Relaxed crystal structures

GdMn2PN (Cmcm), relaxed in r2SCAN:
{"group": "Cmcm", "cell": {"a": 3.655, "b": 10.984, "c": 7.033}, "sites": [["Gd", "4c", 0, 0.4628, 0.25], ["Mn", "8f", 0, 0.1686, 0.0559], ["P", "4c", 0, 0.7374, 0.25], ["N", "4a", 0, 0, 0]]}

ThMnPN (P4/nmm), relaxed in r2SCAN:
{"group": "P4/nmm", "origin": 2, "cell": {"a": 4.048, "c": 8.802}, "sites": [["Th", "2c", 0.25, 0.25, 0.1321], ["Mn", "2b", 0.75, 0.25, 0.5], ["P", "2c", 0.25, 0.25, 0.6553], ["N", "2a", 0.75, 0.25, 0]]}

ThMnSbN (P4/nmm), relaxed in r2SCAN:
{"group": "P4/nmm", "origin": 2, "cell": {"a": 4.2, "c": 9.668}, "sites": [["Th", "2c", 0.25, 0.25, 0.1137], ["Mn", "2b", 0.75, 0.25, 0.5], ["Sb", "2c", 0.25, 0.25, 0.679], ["N", "2a", 0.75, 0.25, 0]]}

Mn2Th4Sb3N4 (I4/mmm), relaxed in r2SCAN:
{"group": "I4/mmm", "cell": {"a": 4.133, "c": 33.319}, "sites": [["Th", "4e", 0, 0, 0.4322], ["Th", "4e", 0, 0, 0.1354], ["Mn", "4d", 0, 0.5, 0.25], ["Sb", "2a", 0, 0, 0], ["Sb", "4e", 0, 0, 0.3028], ["N", "8g", 0, 0.5, 0.1019]]}

MnWN2 (Pbcm), relaxed in r2SCAN:
{"group": "Pbcm", "cell": {"a": 2.9, "b": 5.039, "c": 11.113}, "sites": [["Mn", "4c", 0.2089, 0.25, 0], ["W", "4d", 0.2504, 0.2498, 0.25], ["N", "8e", 0.2524, 0.5828, 0.133]]}

MnTh3Sb2N3 (P4/nmm), relaxed in r2SCAN:
{"group": "P4/nmm", "origin": 2, "cell": {"a": 4.108, "c": 23.615}, "sites": [["Th", "2c", 0.25, 0.25, 0.048], ["Th", "2c", 0.25, 0.25, 0.241], ["Th", "2c", 0.25, 0.25, 0.6628], ["Mn", "2b", 0.75, 0.25, 0.5], ["Sb", "2c", 0.25, 0.25, 0.8548], ["Sb", "2c", 0.25, 0.25, 0.4252], ["N", "2a", 0.75, 0.25, 0], ["N", "4f", 0.75, 0.25, 0.2896]]}

MnTh3Sb3N3 (P4/nmm), relaxed in r2SCAN:
{"group": "P4/nmm", "origin": 2, "cell": {"a": 4.244, "c": 25.204}, "sites": [["Th", "2c", 0.25, 0.25, 0.0432], ["Th", "2c", 0.25, 0.25, 0.7325], ["Th", "2c", 0.25, 0.25, 0.3535], ["Mn", "2b", 0.75, 0.25, 0.5], ["Sb", "4f", 0.75, 0.25, 0.1553], ["Sb", "2c", 0.25, 0.25, 0.568], ["N", "2a", 0.75, 0.25, 0], ["N", "4f", 0.75, 0.25, 0.3101]]}

ThSbN (P4/nmm), relaxed in r2SCAN:
{"group": "P4/nmm", "origin": 2, "cell": {"a": 4.268, "c": 7.786}, "sites": [["Th", "2c", 0.25, 0.25, 0.1385], ["Sb", "2b", 0.75, 0.25, 0.5], ["N", "2a", 0.75, 0.25, 0]]}

Ca10Mn2N7 (P-3m1), relaxed in r2SCAN:
{"group": "P-3m1", "cell": {"a": 3.544, "c": 34.919}, "sites": [["N", "1a", 0, 0, 0], ["Ca", "2d", "1/3", "2/3", 0.0359], ["Ca", "2c", 0, 0, 0.1484], ["N", "2d", "1/3", "2/3", 0.1847], ["Ca", "2d", "1/3", "2/3", 0.7797], ["Ca", "2d", "1/3", "2/3", 0.3376], ["N", "2d", "1/3", "2/3", 0.6297], ["Ca", "2c", 0, 0, 0.4093], ["N", "2d", "1/3", "2/3", 0.464], ["Mn", "2d", "1/3", "2/3", 0.5229]]}

Th3MnSb4N2 (P4/nmm), relaxed in r2SCAN:
{"group": "P4/nmm", "origin": 2, "cell": {"a": 4.289, "c": 26.668}, "sites": [["Th", "2c", 0.25, 0.25, 0.0804], ["Th", "2c", 0.25, 0.25, 0.7171], ["Th", "2c", 0.25, 0.25, 0.3628], ["Mn", "2b", 0.75, 0.25, 0.5], ["Sb", "4f", 0.75, 0.25, 0.1773], ["Sb", "2c", 0.25, 0.25, 0.5636], ["Sb", "2c", 0.25, 0.25, 0.9559], ["N", "4f", 0.75, 0.25, 0.3225]]}

Th3MnBi4N2 (P4/nmm), relaxed in r2SCAN:
{"group": "P4/nmm", "origin": 2, "cell": {"a": 4.372, "c": 27.161}, "sites": [["Th", "2c", 0.25, 0.25, 0.08], ["Th", "2c", 0.25, 0.25, 0.7143], ["Th", "2c", 0.25, 0.25, 0.3613], ["Mn", "2b", 0.75, 0.25, 0.5], ["Bi", "4f", 0.75, 0.25, 0.179], ["Bi", "2c", 0.25, 0.25, 0.5657], ["Bi", "2c", 0.25, 0.25, 0.9558], ["N", "4f", 0.75, 0.25, 0.323]]}

ThMnSb2 (P4/nmm), relaxed in r2SCAN:
{"group": "P4/nmm", "origin": 2, "cell": {"a": 4.346, "c": 10.7}, "sites": [["Th", "2c", 0.25, 0.25, 0.2324], ["Mn", "2b", 0.75, 0.25, 0.5], ["Sb", "2a", 0.75, 0.25, 0], ["Sb", "2c", 0.25, 0.25, 0.6652]]}

ThMnAsN (P4/nmm), relaxed in r2SCAN:
{"group": "P4/nmm", "origin": 2, "cell": {"a": 4.099, "c": 9.056}, "sites": [["Th", "2c", 0.25, 0.25, 0.1261], ["Mn", "2b", 0.75, 0.25, 0.5], ["As", "2c", 0.25, 0.25, 0.6662], ["N", "2a", 0.75, 0.25, 0]]}

Th3MnSb4N2 (P4mm), relaxed in r2SCAN:
{"group": "P4mm", "cell": {"a": 4.262, "c": 27.147}, "sites": [["Mn", "2c", 0.5, 0, 0], ["Sb", "1a", 0, 0, 0.0625], ["Th", "1b", 0.5, 0.5, 0.134], ["N", "2c", 0.5, 0, 0.1743], ["Th", "1a", 0, 0, 0.2133], ["Sb", "2c", 0.5, 0, 0.3177], ["Th", "1b", 0.5, 0.5, 0.4215], ["N", "2c", 0.5, 0, 0.4615], ["Th", "1a", 0, 0, 0.5012], ["Sb", "2c", 0.5, 0, 0.6051], ["Th", "1b", 0.5, 0.5, 0.6997], ["Sb", "1a", 0, 0, 0.7414], ["Sb", "1b", 0.5, 0.5, 0.8205], ["Th", "1a", 0, 0, 0.8653], ["Sb", "1b", 0.5, 0.5, 0.9371]]}
